Relaxed structures from a DFT study of interstitial H in amorphous In-Ga-Zn oxide (In:Ga:Zn = 2:3:1)

They can include metastable forms and reference structures, such as a clean host or a free molecule. Learned potentials proposed many of the starting structures, and made any amorphous part.

A periodic cell (Ga36HIn24O102Zn12, charge -1), relaxed in HSE06:
175
Lattice="13.0351 0 0 0 13.0351 0 0 0 13.0351" pbc="T T T"
O 4.146 7.356 0.12
Ga 5.624 3.372 0.286
O 11.263 6.863 0.262
O 3.528 0.88 0.366
O 6.894 4.669 0.499
Ga 3.614 5.627 0.564
Ga 0.101 6.151 0.561
O 4.976 10.292 0.688
O 8.498 10.116 0.853
In 6.811 11.45 0.926
O 8.476 12.984 0.901
O 12.553 4.317 1.034
In 0.525 11.011 1.057
O 11.81 9.683 1.243
Ga 12.065 1.107 1.389
O 0.786 1.679 1.443
O 1.949 5.559 1.353
O 9.635 4.648 1.495
O 8.178 7.417 1.512
Ga 4.486 8.7 1.478
Zn 9.908 6.506 1.623
O 11.877 12.361 1.646
In 10.027 11.49 1.685
Ga 4.41 1.066 1.978
O 5.484 2.587 1.957
O 5.895 12.957 2.023
Zn 7.372 1.219 2.089
In 1.228 3.615 2.093
O 4.607 5.455 2.094
In 6.568 6.136 2.07
O 12.978 6.904 2.479
O 2.958 8.647 2.48
O 11.079 2.046 2.642
O 5.869 8.132 2.553
In 11.184 4.112 2.775
In 11.687 8.48 2.906
In 8.294 9.039 2.919
O 2.907 2.798 2.959
O 1.261 11.303 3.007
In 1.916 7.005 3.051
O 7.271 10.867 3.122
Zn 4.479 3.917 3.207
O 10.139 10.086 3.344
O 8.201 2.304 3.38
O 9.984 7.365 3.405
O 9.486 12.761 3.444
O 3.814 0.291 3.531
O 0.034 4.088 3.72
Ga 9.779 1.474 3.82
O 7.348 5.431 3.795
Zn 5.383 12.064 3.855
In 2.637 10.089 4.027
Ga 2.728 1.508 4.303
Zn 5.669 8.781 4.44
O 12.529 9.518 4.416
O 4.607 10.384 4.375
Ga 8.202 11.888 4.366
O 0.998 0.969 4.547
Zn 7.226 3.568 4.478
O 2.386 5.65 4.549
Ga 0.586 12.219 4.515
O 10.249 4.682 4.622
In 8.874 6.276 4.803
O 5.309 3.634 4.869
O 7.658 8.6 4.925
O 6.807 12.895 4.983
Ga 0.713 5.048 5.086
O 2.079 8.297 5.078
Ga 11.032 10.576 5.062
O 11.887 12.211 5.099
O 10.328 1.863 5.532
O 1.87 11.322 5.638
O 5.218 7.345 5.7
O 9.2 10.976 5.682
O 12.897 6.492 5.892
O 2.887 2.261 5.978
Ga 9.944 3.567 6.102
In 3.265 6.897 6.148
In 0.205 8.61 6.083
Zn 0.764 2.076 6.165
Ga 4.231 3.511 6.285
O 8.108 3.767 6.251
Ga 8.035 9.69 6.381
Zn 11.202 0.395 6.536
O 0.585 3.979 6.55
O 8.255 6.727 6.75
O 11.596 9.915 6.814
O 6.593 10.799 6.772
Ga 6.305 12.685 6.753
O 4.472 12.864 6.779
Ga 3.084 11.629 6.972
O 3.418 4.975 7.114
Ga 6.39 7.049 7.069
O 12.73 1.123 7.39
O 10.946 4.389 7.43
Ga 12.151 5.786 7.439
O 7.177 0.915 7.742
O 5.05 2.751 7.739
O 11.211 7.36 7.81
O 3.634 10.041 7.796
In 7.089 3.194 7.948
O 8.993 9.185 7.91
Zn 10.27 10.848 7.935
O 10.009 12.717 7.932
O 0.921 8.617 7.997
O 5.99 5.599 8.111
Ga 9.414 7.224 8.111
In 1.772 4.251 8.244
O 3.442 7.311 8.238
O 6.264 8.556 8.209
Ga 5.441 10.197 8.162
In 3.751 1.268 8.358
O 2.512 12.624 8.407
Ga 8.752 0.718 8.663
O 9.125 2.501 8.665
O 1.898 2.291 8.778
O 0.322 5.591 8.864
In 12.171 8.961 8.947
Ga 4.319 5.811 8.988
Ga 2.542 8.825 8.973
Ga 0.253 1.466 9.069
O 5.774 11.722 9.117
In 10.506 3.778 9.424
O 9.537 5.821 9.383
Zn 7.735 8.684 9.517
O 11.213 10.61 9.683
O 7.052 3.883 9.915
O 3.082 4.654 9.866
O 12.223 2.665 9.964
Ga 2.082 11.969 10.041
In 7.341 5.947 10.084
O 1.688 10.192 10.052
O 0.489 12.963 10.061
O 8.108 0.409 10.45
O 4.038 1.741 10.463
Ga 0.674 6.478 10.485
O 12.176 7.564 10.529
Ga 6.921 11.925 10.49
O 5.222 6.365 10.555
O 2.042 7.719 10.559
O 7.881 10.342 10.604
O 4.227 9.433 10.849
Zn 7.262 2.339 10.979
Zn 9.761 10.48 11.007
Ga 3.13 3.26 11.094
In 10.518 6.454 11.223
In 12.272 11.978 11.292
O 3.404 12.229 11.306
O 10.702 4.398 11.428
Ga 4.759 7.831 11.463
H 6.519 9.405 11.601
Ga 1.446 9.115 11.735
Ga 4.644 0.592 11.845
O 10.143 8.698 11.794
O 1.586 2.566 11.912
O 0.477 5.306 11.851
O 12.822 10.094 11.946
In 12.504 3.398 11.987
O 8.556 6.112 12.02
O 6.449 8.548 12.049
O 10.372 12.033 12.019
O 5.931 12.166 12.042
Ga 3.913 10.683 12.211
O 5.948 1.887 12.314
O 8.634 2.705 12.313
In 9.519 0.864 12.367
O 4.021 4.108 12.606
O 11.479 1.624 12.738
In 8.362 8.282 12.708
Ga 11.876 8.64 12.71
O 0.781 12.567 12.708
O 0.585 7.862 12.913
Ga 1.712 1.057 12.991
Ga 8.718 4.413 12.956
O 2.323 10.108 13.022

A periodic cell (Ga36HIn24O102Zn12, charge -1), relaxed in r2SCAN:
175
Lattice="13.0351 0 0 0 13.0351 0 0 0 13.0351" pbc="T T T"
Ga 8.538 4.399 0.051
O 2.286 10.017 0.057
O 11.258 6.796 0.235
Ga 5.495 3.335 0.315
Ga 3.428 5.631 0.349
O 5.696 7.708 0.348
O 3.535 0.865 0.397
O 6.741 4.653 0.508
Ga 0.078 6.104 0.593
O 8.388 10.158 0.841
O 8.499 0.034 0.938
O 4.999 10.489 0.854
In 6.841 11.61 0.943
O 12.468 4.275 1.038
In 0.523 10.963 1.071
O 11.759 9.66 1.238
O 1.851 5.452 1.344
Ga 12.059 1.086 1.407
O 0.791 1.62 1.453
O 9.564 4.673 1.53
O 8.206 7.433 1.542
Zn 9.9 6.545 1.579
Ga 4.868 8.833 1.637
In 10.066 11.45 1.643
O 11.928 12.34 1.714
O 5.439 2.664 2.032
O 4.378 5.629 2.037
In 6.412 6.268 1.96
O 5.88 0.04 2.064
Ga 4.342 1.145 2.054
Zn 7.334 1.327 2.081
In 1.182 3.555 2.1
O 0.042 6.918 2.528
O 3.222 8.621 2.458
O 11.094 2.055 2.647
In 11.134 4.129 2.79
O 2.906 2.752 2.949
In 2.117 6.954 2.925
O 6.086 8.295 2.896
In 11.703 8.442 2.928
In 8.213 9.066 2.97
O 1.311 11.288 3.006
Zn 4.359 4.078 3.167
O 7.25 10.968 3.168
O 8.216 2.366 3.358
O 10.026 7.3 3.42
O 10.102 10.067 3.356
O 9.556 12.777 3.428
O 3.797 0.272 3.592
O 7.217 5.44 3.676
Ga 9.777 1.499 3.806
O 0.006 4.044 3.755
Zn 5.426 12.103 3.853
In 2.717 10.086 3.987
Ga 2.703 1.5 4.341
Zn 7.114 3.589 4.379
O 12.533 9.585 4.391
Ga 8.239 11.976 4.358
O 2.42 5.619 4.529
Ga 0.598 12.184 4.518
O 0.964 0.957 4.551
O 10.192 4.64 4.644
O 4.626 10.486 4.578
In 8.784 6.217 4.693
Zn 5.692 8.893 4.706
O 5.21 3.668 4.811
Ga 0.699 5.127 5.022
O 2.138 8.296 5.031
O 7.707 8.656 5.039
O 6.849 13.003 4.986
Ga 11.016 10.589 5.062
O 11.903 12.21 5.129
O 10.299 1.866 5.541
O 9.231 11.097 5.707
O 1.857 11.263 5.658
O 5.242 7.313 5.758
O 12.902 6.56 5.859
O 2.784 2.321 5.991
In 0.277 8.688 6.043
Zn 0.659 2.161 6.085
Ga 9.82 3.544 6.133
In 3.268 6.883 6.145
O 7.979 3.762 6.175
Ga 4.185 3.514 6.261
Ga 8.079 9.811 6.397
Zn 11.203 0.405 6.514
O 0.474 4.085 6.557
O 8.254 6.615 6.697
Ga 6.303 12.74 6.716
O 11.594 9.888 6.83
O 6.628 10.88 6.835
O 4.47 12.882 6.753
Ga 3.129 11.574 6.949
O 3.413 4.976 7.135
Ga 6.425 7.017 7.109
O 12.695 1.222 7.385
Ga 12.206 5.713 7.375
O 10.778 4.512 7.455
O 5.024 2.755 7.712
O 9.087 9.212 7.842
O 3.678 9.975 7.775
O 7.112 0.888 7.852
In 7.055 3.211 7.933
Ga 9.461 7.338 7.854
O 11.249 7.257 7.886
O 0.934 8.629 7.986
Zn 10.34 10.897 8.008
O 10.075 12.754 7.968
In 1.768 4.198 8.237
O 6.02 5.629 8.247
O 6.409 8.57 8.167
Ga 5.473 10.177 8.172
O 3.466 7.289 8.255
In 3.797 1.216 8.38
O 9.177 2.499 8.398
O 2.576 12.548 8.429
Ga 8.764 0.725 8.647
O 1.937 2.238 8.807
O 0.286 5.516 8.882
In 12.17 8.919 8.946
Ga 2.532 8.744 8.975
Ga 0.341 1.328 9.057
Ga 4.28 5.791 9.05
In 10.676 3.516 9.297
O 5.652 11.63 9.26
Zn 7.861 9.01 9.441
O 8.851 6.939 9.542
O 11.258 10.586 9.735
O 7.163 3.837 9.909
O 3.073 4.566 9.867
O 12.241 2.413 10.028
O 0.566 12.817 10.021
O 1.889 10.11 10.134
Ga 2.211 11.897 10.089
O 8.241 10.744 10.182
In 7.119 5.894 10.3
Ga 6.974 12.009 10.445
O 8.168 0.553 10.463
O 4.056 1.639 10.493
Ga 0.558 6.411 10.513
O 1.942 7.644 10.533
O 12.094 7.563 10.578
O 5.117 6.283 10.661
Zn 7.265 2.342 11.044
O 10.858 4.577 11.01
O 6.937 8.311 11.001
Ga 3.084 3.152 11.085
H 6.018 8.708 11.074
In 10.308 6.57 11.185
Zn 9.831 10.441 11.155
O 4.389 9.069 11.3
In 12.301 11.94 11.299
O 3.502 12.095 11.402
Ga 1.436 9.032 11.765
Ga 4.689 0.525 11.904
O 1.522 2.459 11.857
O 0.524 5.237 11.887
O 9.959 8.661 11.931
O 12.814 10.02 11.928
In 12.48 3.395 11.972
O 8.444 5.996 12.037
Ga 4.353 7.342 11.995
O 6.083 12.227 12.04
O 10.43 11.992 12.183
O 8.728 2.782 12.277
Ga 3.917 10.533 12.346
In 9.527 0.873 12.364
O 5.977 1.865 12.38
O 3.865 3.914 12.665
Ga 11.825 8.583 12.707
O 0.812 12.504 12.695
O 11.482 1.627 12.75
In 7.963 8.347 12.776
O 0.563 7.812 12.947
Ga 1.719 1.009 12.998

A periodic cell (Ga36HIn24O102Zn12, charge -1), relaxed in HSE06:
175
Lattice="13.0351 0 0 0 13.0351 0 0 0 13.0351" pbc="T T T"
Ga 8.533 4.382 0.056
O 2.254 10.023 0.065
O 11.253 6.802 0.23
Ga 5.489 3.339 0.31
O 3.525 0.86 0.389
Ga 3.428 5.627 0.358
O 5.687 7.71 0.373
O 6.746 4.64 0.528
Ga 0.073 6.104 0.589
O 8.388 10.184 0.83
O 8.521 0.024 0.931
O 4.992 10.486 0.863
In 6.834 11.608 0.932
O 12.465 4.285 1.04
In 0.515 10.98 1.095
O 11.81 9.659 1.225
O 1.851 5.453 1.349
Ga 12.049 1.103 1.407
O 0.779 1.641 1.447
O 9.573 4.674 1.519
O 8.201 7.458 1.521
Zn 9.881 6.547 1.562
Ga 4.862 8.834 1.655
In 10.03 11.496 1.686
O 11.892 12.355 1.69
Ga 4.361 1.12 2.026
O 5.417 2.65 2.015
O 4.397 5.614 2.028
In 6.414 6.277 1.953
O 5.899 0.034 2.058
Zn 7.354 1.315 2.093
In 1.161 3.571 2.109
O 0.046 6.945 2.501
O 3.22 8.608 2.483
O 11.09 2.066 2.66
In 11.124 4.133 2.786
In 2.098 6.955 2.913
O 6.097 8.297 2.893
In 11.706 8.452 2.905
O 2.87 2.789 2.967
In 8.214 9.078 2.959
O 1.298 11.274 3.026
Zn 4.361 4.062 3.158
O 7.27 10.97 3.156
O 10.104 10.081 3.33
O 8.211 2.369 3.373
O 10.031 7.32 3.396
O 9.535 12.799 3.451
O 3.798 0.291 3.566
O 13.021 4.093 3.741
O 7.245 5.47 3.663
Ga 9.776 1.516 3.823
Zn 5.415 12.106 3.854
In 2.702 10.072 4.007
Ga 2.704 1.512 4.32
Zn 7.13 3.626 4.394
O 12.516 9.551 4.393
Ga 8.231 11.969 4.369
O 2.396 5.659 4.529
O 4.619 10.474 4.534
Ga 0.611 12.19 4.537
O 0.979 0.956 4.566
O 10.173 4.668 4.632
In 8.791 6.264 4.681
Zn 5.699 8.889 4.698
O 5.221 3.699 4.81
Ga 0.697 5.123 5.036
O 7.724 8.659 5.023
O 6.837 12.981 4.994
O 2.129 8.313 5.075
Ga 11.023 10.58 5.054
O 11.914 12.196 5.134
O 10.31 1.889 5.546
O 9.231 11.076 5.689
O 1.878 11.283 5.659
O 5.237 7.331 5.775
O 12.895 6.546 5.881
O 2.822 2.304 5.98
In 0.252 8.663 6.046
Zn 0.715 2.138 6.136
Ga 9.83 3.571 6.115
In 3.272 6.884 6.141
O 7.993 3.747 6.201
Ga 4.202 3.516 6.256
Ga 8.081 9.801 6.394
Zn 11.212 0.414 6.512
O 0.503 4.072 6.556
O 8.25 6.629 6.685
Ga 6.305 12.726 6.727
O 11.574 9.857 6.804
O 6.625 10.864 6.823
O 4.479 12.873 6.775
Ga 3.129 11.58 6.965
O 3.413 4.974 7.111
Ga 6.422 7.022 7.117
O 12.713 1.192 7.4
Ga 12.202 5.712 7.394
O 10.801 4.484 7.457
O 5.043 2.739 7.694
O 7.139 0.873 7.84
O 9.071 9.209 7.846
O 3.679 9.984 7.785
In 7.074 3.157 7.935
O 11.227 7.244 7.89
Ga 9.441 7.341 7.865
O 10.065 12.739 7.945
O 0.906 8.658 7.987
Zn 10.359 10.886 7.987
In 1.786 4.22 8.233
O 6.403 8.572 8.175
Ga 5.474 10.176 8.169
O 6.007 5.656 8.262
O 3.438 7.282 8.251
In 3.788 1.235 8.367
O 2.587 12.562 8.436
O 9.18 2.48 8.458
Ga 8.778 0.706 8.659
O 1.931 2.252 8.765
O 0.296 5.515 8.882
Ga 2.507 8.741 8.965
In 12.153 8.887 8.955
Ga 0.356 1.325 9.07
Ga 4.283 5.814 9.069
In 10.699 3.496 9.291
O 5.684 11.622 9.253
O 8.831 6.936 9.548
Zn 7.845 8.997 9.458
O 11.268 10.567 9.706
O 7.138 3.821 9.892
O 3.093 4.556 9.854
O 12.251 2.404 10.034
O 0.597 12.822 10.043
O 1.924 10.112 10.139
Ga 2.238 11.895 10.087
O 8.224 10.709 10.238
In 7.117 5.866 10.296
O 8.169 0.533 10.462
O 4.031 1.629 10.48
Ga 0.542 6.408 10.523
O 1.908 7.651 10.513
Ga 6.98 11.996 10.46
O 12.065 7.531 10.563
O 5.13 6.285 10.674
Zn 7.272 2.332 11.039
O 10.868 4.573 10.987
O 6.928 8.307 11.035
Ga 3.089 3.153 11.088
H 6.018 8.706 11.112
Zn 9.858 10.45 11.141
In 10.296 6.553 11.195
O 4.381 9.064 11.338
In 12.332 11.918 11.286
O 3.508 12.084 11.414
O 1.524 2.456 11.85
Ga 1.433 9.032 11.757
Ga 4.68 0.526 11.894
O 0.517 5.226 11.886
O 9.962 8.661 11.93
O 12.803 9.993 11.876
In 12.478 3.399 11.97
O 8.445 5.955 12.02
Ga 4.373 7.339 12.016
O 6.088 12.244 12.046
O 10.459 12.037 12.103
O 8.714 2.76 12.292
In 9.544 0.873 12.359
O 5.949 1.883 12.354
Ga 3.894 10.523 12.369
O 3.864 3.919 12.657
Ga 11.831 8.578 12.699
O 0.793 12.508 12.722
O 11.465 1.67 12.77
In 7.981 8.387 12.773
O 0.556 7.791 12.907
Ga 1.707 1.016 13

A periodic cell (Ga36In24O102Zn12), relaxed in r2SCAN:
174
Lattice="13.0351 0 0 0 13.0351 0 0 0 13.0351" pbc="T T T"
Ga 1.734 1.088 0.008
Ga 8.642 4.321 0.028
O 0.631 7.918 0.017
O 4.313 7.355 0.099
O 11.293 6.857 0.22
Ga 5.559 3.345 0.311
O 3.549 0.909 0.394
O 6.834 4.642 0.487
Ga 3.618 5.668 0.541
O 5.243 10.097 0.508
Ga 0.109 6.173 0.585
O 8.505 10.255 0.936
O 8.448 0.059 0.953
O 12.539 4.339 1.037
In 6.819 11.566 0.99
In 0.562 10.989 1.085
O 8.081 7.522 1.281
O 11.763 9.713 1.266
Ga 12.089 1.172 1.444
O 1.963 5.606 1.379
Zn 9.793 6.599 1.408
O 0.818 1.709 1.497
O 9.586 4.708 1.541
Ga 4.532 8.693 1.478
In 10.113 11.517 1.715
O 11.955 12.415 1.701
O 5.49 2.611 2.009
In 6.56 6.193 2.005
Ga 4.346 1.125 2.057
Zn 7.301 1.307 2.114
In 1.241 3.661 2.113
O 4.59 5.504 2.099
O 5.837 13.003 2.091
O 12.942 6.871 2.545
O 2.999 8.671 2.47
O 11.058 2.13 2.638
O 5.905 8.182 2.626
In 11.174 4.218 2.793
O 2.941 2.784 2.938
In 11.633 8.464 2.914
In 8.235 9.058 2.885
O 1.286 11.325 3.023
In 1.913 7.042 3.072
Zn 4.466 3.985 3.224
O 7.232 10.916 3.166
O 9.85 7.398 3.259
O 8.183 2.365 3.393
O 10.109 10.106 3.382
O 9.526 12.812 3.458
O 3.771 0.288 3.599
Ga 9.769 1.543 3.82
O 0.027 4.081 3.757
O 7.296 5.464 3.754
Zn 5.378 12.095 3.911
In 2.658 10.111 4.037
Ga 2.673 1.527 4.323
O 12.528 9.542 4.394
O 4.619 10.407 4.441
Ga 8.211 11.955 4.356
O 0.936 0.987 4.541
Zn 7.181 3.614 4.465
Zn 5.674 8.801 4.515
Ga 0.569 12.219 4.532
O 2.352 5.654 4.591
O 10.248 4.777 4.665
In 8.816 6.342 4.756
O 5.277 3.668 4.885
O 7.686 8.615 4.939
O 6.811 12.938 5.022
Ga 0.646 5.112 5.106
O 2.088 8.304 5.065
Ga 11.008 10.583 5.061
O 11.874 12.214 5.139
O 10.328 1.942 5.542
O 9.187 11.061 5.701
O 1.843 11.306 5.673
O 5.248 7.352 5.768
O 12.807 6.549 5.917
O 2.783 2.338 5.969
Zn 0.647 2.139 6.107
Ga 9.884 3.64 6.117
In 0.219 8.664 6.087
O 8.047 3.816 6.238
In 3.267 6.912 6.173
Ga 4.185 3.508 6.287
Ga 8.018 9.776 6.353
Zn 11.145 0.42 6.519
O 0.437 4.037 6.587
O 8.28 6.744 6.753
O 11.54 9.851 6.804
O 6.509 10.761 6.762
Ga 6.293 12.663 6.777
O 4.463 12.866 6.806
Ga 3.095 11.599 6.987
Ga 6.414 7.009 7.139
O 3.404 4.979 7.152
O 12.664 1.182 7.381
O 10.773 4.533 7.524
Ga 12.135 5.804 7.489
O 5.008 2.767 7.748
O 7.105 0.905 7.809
O 3.658 10.015 7.825
O 8.93 9.332 7.934
In 7.043 3.242 7.952
Ga 9.434 7.503 7.958
O 0.981 8.597 7.993
Zn 10.322 10.872 7.95
O 10.009 12.729 7.952
O 11.222 7.346 8.053
In 1.724 4.199 8.236
O 6.036 5.559 8.192
Ga 5.456 10.123 8.225
O 3.491 7.298 8.264
O 6.308 8.479 8.33
In 3.777 1.237 8.406
O 2.514 12.587 8.431
O 9.111 2.476 8.581
Ga 8.707 0.692 8.666
O 1.916 2.236 8.766
O 0.316 5.587 8.895
Ga 0.329 1.33 9.037
Ga 4.276 5.721 8.959
Ga 2.599 8.782 9.03
In 12.318 9.015 9.059
O 5.907 11.619 9.178
In 10.673 3.481 9.346
O 8.791 7.055 9.625
Zn 7.648 8.83 9.675
O 11.291 10.67 9.695
O 3.009 4.6 9.854
O 12.289 2.437 10.038
O 7.049 3.794 9.957
O 1.69 10.134 10.08
Ga 2.126 11.902 10.07
O 0.532 12.869 10.065
In 7.143 5.812 10.435
O 8.154 0.388 10.493
O 4.061 1.747 10.506
Ga 0.664 6.452 10.52
O 5.049 6.157 10.613
O 2.046 7.686 10.601
Ga 6.979 11.897 10.592
O 12.222 7.638 10.658
O 4.315 9.364 10.752
O 8.002 10.361 10.858
Zn 7.299 2.266 11.016
O 11.023 4.643 10.963
Zn 9.913 10.513 11.024
Ga 3.111 3.258 11.11
In 10.396 6.608 11.162
O 6.797 7.91 11.339
O 3.491 12.185 11.277
Ga 4.924 7.791 11.397
In 12.329 12.065 11.423
Ga 1.512 9.081 11.806
Ga 4.656 0.594 11.882
O 1.579 2.558 11.924
O 0.62 5.312 11.923
O 10.104 8.731 11.868
In 12.555 3.45 11.967
O 8.632 5.809 11.97
O 12.889 10.131 12.029
Ga 4.066 10.624 12.131
O 5.939 12.185 12.094
O 8.806 2.742 12.183
O 10.426 12.009 12.176
In 9.567 0.865 12.424
O 6.002 1.863 12.378
O 3.976 4.09 12.64
In 8.142 8.729 12.617
Ga 11.892 8.648 12.725
O 0.889 12.556 12.749
O 11.544 1.645 12.751
O 2.493 10.079 13.015
